Relaxed structures from a DFT study of these cases:
- a (001) superlattice of rutile TiO2 and SnO2; 2 and 1 cation planes in turn, stress-free
- rutile SnO2; stress-free

They can include metastable forms, forms that only their symmetry keeps from distorting, and reference structures, such as a clean host or a free molecule. Many lattices were held, and may come from another functional. Learned potentials proposed many of the starting structures, and made any amorphous part.

A crystal, started in the rutile structure (SnTi2O6), loosely relaxed in PBEsol with the lattice free:
{"group": "C2/c", "cell": {"a": 6.593, "b": 6.585, "c": 18.196, "beta": 90.06}, "sites": [["O", "8f", 0, 0.2001, 0.8372], ["O", "8f", 0.0002, 0.1872, 0], ["O", "8f", 0.0004, 0.2006, 0.3368], ["O", "8f", 0.1873, 0.4999, 0.75], ["O", "8f", 0.2001, 0.5, 0.9129], ["O", "8f", 0.2005, 0.4998, 0.0868], ["Sn", "4b", 0, 0.5, 0], ["Sn", "4e", 0, 0.0007, 0.75], ["Ti", "8f", 0.0104, 0.0098, 0.9172], ["Ti", "8f", 0.0136, 0.4925, 0.3329]]}

A crystal, started in the rutile structure (SnTi2O6), loosely relaxed in PBEsol with the lattice free:
{"group": "P4_32_12", "cell": {"a": 4.658, "c": 18.198}, "sites": [["O", "8b", 0.1871, 0.1874, 0.75], ["O", "8b", 0.2, 0.2002, 0.5872], ["O", "8b", 0.2002, 0.201, 0.0868], ["Sn", "4a", 0.001, 0.001, 0.5], ["Ti", "8b", 0.0026, 0.0202, 0.3329]]}

A crystal, started in the rutile structure (SnTi2O6), relaxed in PBEsol with the lattice free:
{"group": "P2_1/c", "cell": {"a": 4.66, "b": 4.659, "c": 10.216, "beta": 117.05}, "sites": [["O", "4e", 0.027, 0.2003, 0.3263], ["O", "4e", 0.3131, 0.6876, 0.5], ["O", "4e", 0.3741, 0.2003, 0.6742], ["Sn", "2c", 0, 0, 0.5], ["Ti", "4e", 0.3373, 0.0219, 0.8343]]}

A crystal, started in the rutile structure (SnTi2O6), relaxed in r2SCAN+rVV10 with the lattice free:
{"group": "P2_1/c", "cell": {"a": 4.643, "b": 4.642, "c": 10.221, "beta": 116.97}, "sites": [["O", "4e", 0.0273, 0.2004, 0.3268], ["O", "4e", 0.3123, 0.6882, 0.5001], ["O", "4e", 0.3736, 0.2003, 0.6736], ["Sn", "2c", 0, 0, 0.5], ["Ti", "4e", 0.3363, 0.0139, 0.8342]]}

A crystal, started in the rutile structure (SnTi2O6), relaxed in LDA with the lattice free:
{"group": "P2_1/c", "cell": {"a": 4.615, "b": 4.615, "c": 10.138, "beta": 117.07}, "sites": [["O", "4e", 0.0268, 0.201, 0.3258], ["O", "4e", 0.3124, 0.6876, 0.5], ["O", "4e", 0.3752, 0.201, 0.6742], ["Sn", "2c", 0, 0, 0.5], ["Ti", "4e", 0.3346, 0.0023, 0.8342]]}
